Relaxed surfaces of Ba3Sc2NaInAs2O5 (I-4m2)

Miller indices refer to the conventional cell with roughly a = 4.3 Å, c = 29.1 Å. A slab's termination, or an adsorbate's site, needn't be the most stable one. Unless it was free, the lattice is the bulk crystal's, which may come from another functional.

A (105) slab (12 As, 18 Ba, 6 In, 6 Na, 30 O and 12 Sc atoms), relaxed in r2SCAN with the first 30 atoms held:
84
Lattice="8.5305 0 0 -2.1326 18.0548 0 0 0 26.1257" pbc="T T F"
Ba 0 9.238 11.342
Ba 4.265 9.238 11.342
O 0 6.186 11.751
O 4.265 6.186 11.751
Sc 2.133 6.397 11.905
Sc 6.398 6.397 11.905
In 2.133 17.636 12.202
In 6.398 17.636 12.202
Ba 0 3.595 12.497
Ba 4.265 3.595 12.497
O 2.133 11.031 12.654
O 6.398 11.031 12.654
As 2.133 14.979 12.901
As 6.398 14.979 12.901
O 2.133 7.979 13.063
O 6.398 7.979 13.063
As 2.133 0.978 13.225
As 6.398 0.978 13.225
O 2.133 4.959 13.495
O 6.398 4.959 13.495
Ba 0 12.362 13.628
Ba 4.265 12.362 13.628
Na 0 16.376 13.923
Na 4.265 16.376 13.923
Sc 2.133 9.56 14.221
Sc 6.398 9.56 14.221
O 0 9.739 14.351
O 4.265 9.739 14.351
Ba 0 6.719 14.784
Ba 4.265 6.719 14.784
O -0.002 8.533 8.192
O 4.264 8.412 8.256
Ba 0.001 11.933 8.371
Sc 2.165 8.715 8.607
Sc 6.367 8.711 8.607
In 0.009 1.921 8.685
In 4.255 1.926 8.677
As 6.403 3.467 8.866
Ba 4.264 5.94 9.046
Ba 0.001 5.986 9.029
As 2.124 3.473 9.141
O 6.637 13.362 9.349
O 1.894 13.365 9.351
As 2.153 17.481 9.398
As 6.376 17.477 9.401
O 2.075 10.243 9.703
O 6.454 10.237 9.705
Ba 4.266 14.595 9.777
O 2.124 7.267 9.95
O 6.406 7.255 9.947
Ba 0 14.98 10.278
Na 2.134 0.843 10.433
Na 6.396 0.872 10.43
Sc 2.184 11.993 10.788
Sc 6.347 11.992 10.788
O -0.001 11.941 10.91
O 4.265 12.167 10.932
O 0 3.586 15.079
O 4.265 3.828 15.089
Sc 2.086 3.843 15.331
Sc 6.444 3.842 15.333
In 2.137 14.945 15.822
In 6.394 14.956 15.799
Ba 4.264 0.819 15.966
O 2.151 8.51 16.086
O 6.379 8.508 16.085
Ba 0 1.198 16.393
O 2.217 5.556 16.427
O 6.313 5.555 16.427
As 2.139 12.3 16.414
As 6.392 12.295 16.401
O 2.373 2.501 16.772
O 6.157 2.501 16.772
As -0.011 16.262 16.794
As 4.278 16.268 16.802
Ba -0.001 9.997 16.99
Ba 4.266 9.971 16.995
Sc 2.103 7.138 17.484
Sc 6.429 7.137 17.484
Ba 4.264 4.037 17.722
O -0.001 7.396 17.808
O 4.264 7.234 17.908
Na -0.01 13.628 17.858
Na 4.275 13.63 17.866

A (116) slab (8 As, 12 Ba, 4 In, 4 Na, 20 O and 8 Sc atoms), relaxed in r2SCAN:
56
Lattice="6.032 0 0 0 17.1505 0 0 0 25.5547" pbc="T T F"
Na 1.258 16.456 8.075
As 3.155 1.529 8.221
Sc 0.085 5.857 8.249
Ba 5.92 12.095 8.476
O 1.569 4.953 8.995
O 0.191 7.594 8.966
As 2.865 14.126 9.007
In 4.123 16.496 9.028
O 4.626 5.088 9.112
O 4.571 10.189 9.191
Ba 3.03 8.027 9.267
O 1.404 10.354 9.254
Ba 0.084 2.667 9.359
Sc 0.024 9.24 10.126
Sc 3.079 4.375 10.366
As 0.036 16.851 10.864
Ba 3.004 11.026 11.092
Na 4.49 14.546 11.339
In 1.485 14.616 11.335
O 1.551 3.383 11.494
O 4.571 3.368 11.488
O 1.567 8.598 11.546
O 4.539 8.579 11.545
O 3.035 5.974 11.56
Ba 0.035 6.04 11.678
Ba 3.037 1.172 11.907
As 6.023 12.36 11.945
Sc 3.048 7.636 12.654
Sc 0.032 2.798 12.901
Ba 0.021 9.262 13.647
As 3.007 15.225 13.61
Ba 3.051 4.394 13.877
O 4.583 1.836 14.009
O 1.523 1.855 14.01
O 0.019 4.46 13.995
O 1.555 7.066 14.066
O 4.567 7.051 14.061
Na 1.474 13.038 14.216
In 4.501 12.968 14.219
Ba 6.02 16.559 14.462
As 3.052 10.734 14.69
Sc 0.063 6.059 15.189
Sc 3.04 1.194 15.428
Ba 3.1 7.767 16.196
O 4.42 0.08 16.301
Ba 0.014 2.407 16.288
O 1.555 0.245 16.364
O 1.61 5.347 16.442
In 1.107 11.089 16.527
As 5.881 13.459 16.548
O 3.207 2.84 16.588
O 4.585 5.481 16.56
Ba 2.904 15.489 17.079
Sc 3.101 4.577 17.306
As 0.139 8.905 17.334
Na 4.274 11.129 17.48

A (105) slab (6 As, 9 Ba, 3 In, 3 Na, 15 O and 6 Sc atoms), relaxed in r2SCAN with the first 14 atoms held:
42
Lattice="4.2652 0 0 -2.1326 18.0548 0 0 0 25.717" pbc="T T F"
O 0 1.148 11.342
Sc 2.133 1.359 11.496
In 2.133 12.598 11.794
Ba 2.133 16.612 12.089
O 2.133 5.993 12.245
As 2.133 9.941 12.492
O 2.133 2.941 12.654
As 0 13.995 12.816
O 0 17.975 13.087
Ba 0 7.324 13.22
Na 0 11.338 13.515
Sc 2.133 4.522 13.812
O 0 4.701 13.943
Ba 0 1.681 14.375
O 0 3.392 7.882
Sc 2.133 3.702 8.242
In 2.133 14.998 8.417
Ba 0 0.996 8.626
As 0 16.502 8.803
As 2.133 12.461 9.04
O 2.133 8.492 9.084
O 2.133 2.161 9.549
O 2.133 5.114 9.454
Ba 0 9.629 9.459
Na 0 13.835 10.036
Sc 2.133 6.984 10.267
O 0 7.104 10.625
Ba 0 4.406 10.965
O 2.133 16.704 14.777
Sc 0 16.784 14.829
In 2.133 9.9 15.332
Ba 2.133 13.772 15.611
O 2.133 3.411 15.726
O 2.133 0.395 16.085
As 2.133 7.277 16.096
As 0 11.242 16.395
O 0 15.641 16.518
Ba 0 4.982 16.571
Sc 2.133 2.044 17.09
Ba 2.133 17.075 17.337
O 0 2.003 17.464
Na 0 8.637 17.504

A (103) slab (6 As, 9 Ba, 3 In, 3 Na, 15 O and 6 Sc atoms), relaxed in r2SCAN with the first 19 atoms held:
42
Lattice="4.2652 0 0 -2.1326 15.9125 0 0 0 28.0132" pbc="T T F"
O 2.133 11.945 11.639
Na 2.133 1.525 11.722
O 0 7.018 11.805
Sc 2.133 7.258 11.911
Ba 0 13.455 12.303
O 2.133 9.053 12.699
Ba 0 4.651 13.095
Sc 2.133 10.848 13.487
O 0 11.05 13.576
In 0 0.668 13.675
O 2.133 6.198 13.774
As 2.133 2.253 14.371
Ba 0 8.195 14.651
As 2.133 14.137 14.931
O 2.133 10.23 15.545
Na 0 15.723 15.628
O 0 5.304 15.711
Sc 2.133 5.543 15.816
Ba 0 11.74 16.208
O 0 8.497 7.958
Sc 2.133 8.863 8.252
O 2.133 10.53 9.146
Ba 0 6.247 9.196
In 0 2.187 9.733
Sc 2.133 12.421 9.734
As 2.133 3.758 9.815
O 2.133 7.649 9.822
O 0 12.587 9.76
Ba 0 9.981 10.812
As 2.133 15.8 10.988
O 2.133 7.378 16.514
Ba 0 2.934 17.237
O 0 9.248 17.431
Sc 2.133 9.192 17.365
O 2.133 4.616 17.622
In 2.133 14.672 17.792
Ba 0 6.593 18.233
As 2.133 0.258 18.478
As 2.133 12.168 18.921
O 2.133 8.475 19.307
Ba 0 9.876 19.966
Na 0 13.766 20.061

A (101) slab (6 As, 9 Ba, 3 In, 3 Na, 15 O and 6 Sc atoms), relaxed in r2SCAN with the first 14 atoms held:
42
Lattice="4.2652 0 0 -2.1326 14.7249 0 0 0 27.9784" pbc="T T F"
O 0 11.291 12.12
Sc 2.133 11.55 12.158
O 2.133 13.489 12.442
Sc 0 0.704 12.726
O 2.133 0.923 12.758
As 0 4.259 13.246
Na 2.133 5.973 13.497
Ba 0 9.35 13.992
O 2.133 11.022 14.236
Ba 0 13.181 14.552
O 0 0.654 14.874
Ba 2.133 2.286 15.113
In 0 5.664 15.607
As 2.133 7.377 15.858
O 0 11.822 8.012
Sc 2.133 12.261 8.203
Na 2.133 6.295 8.363
O 2.133 14.099 8.636
Sc 0 1.377 8.785
O 2.133 1.471 8.793
As 0 4.623 8.883
Ba 0 9.967 9.807
O 2.133 11.485 10.04
Ba 0 13.956 10.363
O 0 1.318 10.766
Ba 2.133 3.027 10.927
In 0 6.132 11.041
As 2.133 7.83 11.249
O 0 10.673 16.357
Sc 2.133 10.874 16.362
O 2.133 12.852 16.644
Sc 0 0.109 16.895
O 2.133 0.237 16.964
As 0 3.597 17.544
Na 2.133 5.409 17.896
Ba 0 8.831 18.409
O 2.133 10.427 18.363
Ba 0 12.605 18.418
O 0 0.078 18.956
Ba 2.133 1.582 19.261
In 0 4.963 20.021
As 2.133 6.29 20.667
